Relaxed structures from a DFT study of a free-standing (101) film of 8 cation layers cut from polar orthorhombic (Pca21) Hf0.5Zr0.5O2; polar axis c, Hf and Zr in alternate planes, in-plane lattice relaxed, with areas as cut, with 1 × (OH⁻ added on the positive face and H⁺ added on the negative face) per 37 Å² cell

They can include metastable forms, forms that only their symmetry keeps from distorting, and reference structures, such as a clean host or a free molecule. Many lattices were held, and may come from another functional. Learned potentials proposed many of the starting structures, and made any amorphous part.

A film (2 H, 8 Hf, 33 O and 8 Zr atoms), relaxed in r2SCAN+rVV10:
51
Lattice="5.0387 0 0 0 7.3042 0 0 0 28.9" pbc="T T F"
H 4.07 1.493 6.981
O 1.791 6.058 7.306
O 4.432 1.124 7.789
O 2.047 2.358 8.05
Zr 1.235 4.392 8.263
Hf 1.272 0.433 8.354
O 4.351 4.011 8.457
O 0.512 6.162 9.469
Zr 3.663 2.346 9.646
O 2.767 0.215 9.826
O 2.257 4.091 9.986
O 0.422 1.472 10.094
Hf 3.79 5.636 10.269
O 4.625 3.988 11.069
Zr 1.368 0.353 11.627
O 2.777 2.07 11.649
O 2.326 5.658 11.873
O 4.601 6.713 11.887
Hf 1.378 3.711 11.967
O 0.445 2.018 12.758
Zr 3.701 5.743 13.546
O 2.298 0.21 13.56
O 0.426 4.719 13.632
Hf 3.699 1.822 13.693
O 2.744 3.707 13.665
O 4.639 0.131 14.547
Zr 1.35 3.828 15.336
O 4.647 2.781 15.406
O 2.717 5.609 15.4
O 2.314 1.827 15.481
Hf 1.347 7.255 15.551
O 0.363 5.522 16.311
Zr 3.701 1.957 17.097
O 0.385 0.87 17.242
O 2.343 3.721 17.202
O 2.734 7.235 17.315
Hf 3.682 5.339 17.359
O 4.706 3.616 18.116
Zr 1.359 0.02 18.95
O 2.674 1.847 19.002
O 2.314 5.332 19.129
O 4.635 6.283 19.066
Hf 1.295 3.507 19.322
O 0.325 1.688 19.946
Zr 3.721 5.44 20.736
Hf 3.601 1.591 20.798
O 0.34 4.438 20.835
O 2.34 7.294 20.816
O 2.869 3.44 21.06
H 0.471 7.165 21.919
O 4.54 7.169 21.869

A film (2 H, 8 Hf, 33 O and 8 Zr atoms), relaxed in r2SCAN+rVV10:
51
Lattice="5.0387 0 0 0 7.3042 0 0 0 29.8" pbc="T T F"
H 4.707 0.168 7.003
O 0.41 0.364 7.569
O 2.631 5.772 8.921
O 2.309 2.146 9.048
Zr 1.402 4.087 9.149
Hf 1.463 0.208 9.208
O 4.572 3.559 9.316
O 0.4 5.945 10.006
Zr 3.708 2.257 10.707
O 0.408 1.215 10.781
O 2.806 0.2 10.876
O 2.237 3.947 10.916
Hf 3.712 5.586 10.927
O 4.604 3.957 11.897
Zr 1.357 0.307 12.528
O 2.727 2.067 12.621
O 2.3 5.627 12.707
O 4.643 6.6 12.655
Hf 1.332 3.719 12.872
O 0.369 1.979 13.544
Zr 3.696 5.728 14.341
O 2.305 0.18 14.439
O 0.403 4.687 14.524
Hf 3.679 1.809 14.591
O 2.726 3.705 14.562
O 4.669 0.098 15.361
Zr 1.359 3.827 16.231
O 4.664 2.749 16.279
O 2.737 5.603 16.263
O 2.318 1.808 16.364
Hf 1.352 7.23 16.421
O 0.381 5.513 17.201
Zr 3.711 1.946 17.98
O 0.384 0.847 18.111
O 2.358 3.711 18.081
Hf 3.687 5.335 18.227
O 2.74 7.226 18.194
O 4.718 3.605 18.986
Zr 1.363 0.009 19.823
O 2.676 1.837 19.879
O 4.64 6.271 19.943
O 2.318 5.323 20.003
Hf 1.299 3.499 20.202
O 0.326 1.677 20.818
Zr 3.724 5.432 21.611
Hf 3.604 1.58 21.674
O 0.343 4.427 21.713
O 2.343 7.284 21.692
O 2.872 3.43 21.935
O 4.544 7.16 22.746
H 0.474 7.156 22.797

A film (2 H, 8 Hf, 33 O and 8 Zr atoms), relaxed in r2SCAN+rVV10:
51
Lattice="5.0387 0 0 0 7.3042 0 0 0 30.5" pbc="T T F"
H 4.064 1.465 6.991
O 1.783 6.035 7.316
O 4.424 1.097 7.801
O 2.04 2.333 8.067
Zr 1.227 4.371 8.275
Hf 1.264 0.409 8.367
O 4.345 3.982 8.46
O 0.503 6.135 9.477
Zr 3.657 2.323 9.655
O 2.758 0.188 9.841
O 2.253 4.071 9.997
O 0.413 1.442 10.106
Hf 3.784 5.612 10.283
O 4.624 3.96 11.07
Zr 1.364 0.332 11.642
O 2.771 2.05 11.661
O 2.323 5.632 11.892
O 4.599 6.685 11.9
Hf 1.373 3.687 11.976
O 0.439 1.992 12.766
O 2.297 0.194 13.575
O 0.414 4.685 13.635
Zr 3.697 5.722 13.561
Hf 3.699 1.799 13.711
O 2.74 3.684 13.687
O 4.647 0.104 14.553
Zr 1.338 3.801 15.342
O 4.653 2.724 15.417
O 2.707 5.614 15.417
O 2.307 1.799 15.511
Hf 1.338 7.239 15.572
O 0.34 5.49 16.285
Zr 3.682 1.939 17.133
O 2.336 3.733 17.187
O 0.389 0.805 17.291
Hf 3.695 5.324 17.353
O 2.771 7.235 17.377
O 4.682 3.564 18.051
Zr 1.405 0.085 19.003
O 2.633 1.941 19.034
O 2.23 5.343 19.113
O 4.744 6.092 19.133
Hf 1.217 3.455 19.315
O 0.322 1.554 19.96
Zr 3.537 5.411 20.644
O 2.797 0.039 20.843
O 4.91 3.921 20.827
Hf 3.704 2.024 20.988
O 2.452 3.662 21.051
O 4.121 1.632 22.856
H 4.715 1.998 23.509

A film (2 H, 8 Hf, 33 O and 8 Zr atoms), relaxed in r2SCAN+rVV10 with the lattice free:
51
Lattice="5.074 0.0426 0 0.0618 7.1025 0 0 0 29" pbc="T T F"
H 3.993 1.527 6.983
O 1.764 5.929 7.245
O 4.462 1.216 7.76
O 2.066 2.357 7.957
Hf 1.247 0.486 8.318
Zr 1.23 4.303 8.253
O 4.355 4.058 8.507
O 0.59 6.05 9.512
O 2.791 0.264 9.747
Zr 3.674 2.32 9.651
O 2.274 3.992 9.967
O 0.452 1.53 10.065
Hf 3.855 5.53 10.228
O 4.648 3.931 11.121
Zr 1.346 0.346 11.61
O 2.8 2.015 11.638
O 2.382 5.535 11.83
O 4.643 6.626 11.886
Hf 1.401 3.627 11.956
O 0.464 1.957 12.764
Zr 3.759 5.588 13.526
O 2.301 0.206 13.56
O 2.787 3.623 13.643
O 0.494 4.618 13.641
Hf 3.746 1.772 13.684
O 4.667 0.133 14.574
Zr 1.396 3.713 15.348
O 4.699 2.74 15.417
O 2.805 5.455 15.41
O 2.367 1.783 15.479
Hf 1.415 7.053 15.563
O 0.438 5.351 16.356
Zr 3.746 1.902 17.116
O 2.405 3.619 17.223
O 0.428 0.843 17.278
O 2.824 7.054 17.34
Hf 3.78 5.201 17.385
O 4.785 3.516 18.161
Zr 1.453 7.108 19.002
O 2.748 1.805 19.062
O 4.744 6.138 19.109
O 2.424 5.176 19.169
Hf 1.337 3.406 19.355
O 0.385 1.613 20.015
Zr 3.814 5.288 20.8
Hf 3.685 1.544 20.86
O 0.433 4.294 20.899
O 2.456 7.074 20.89
O 2.964 3.366 21.176
H 0.557 6.915 22.017
O 4.662 6.977 21.965
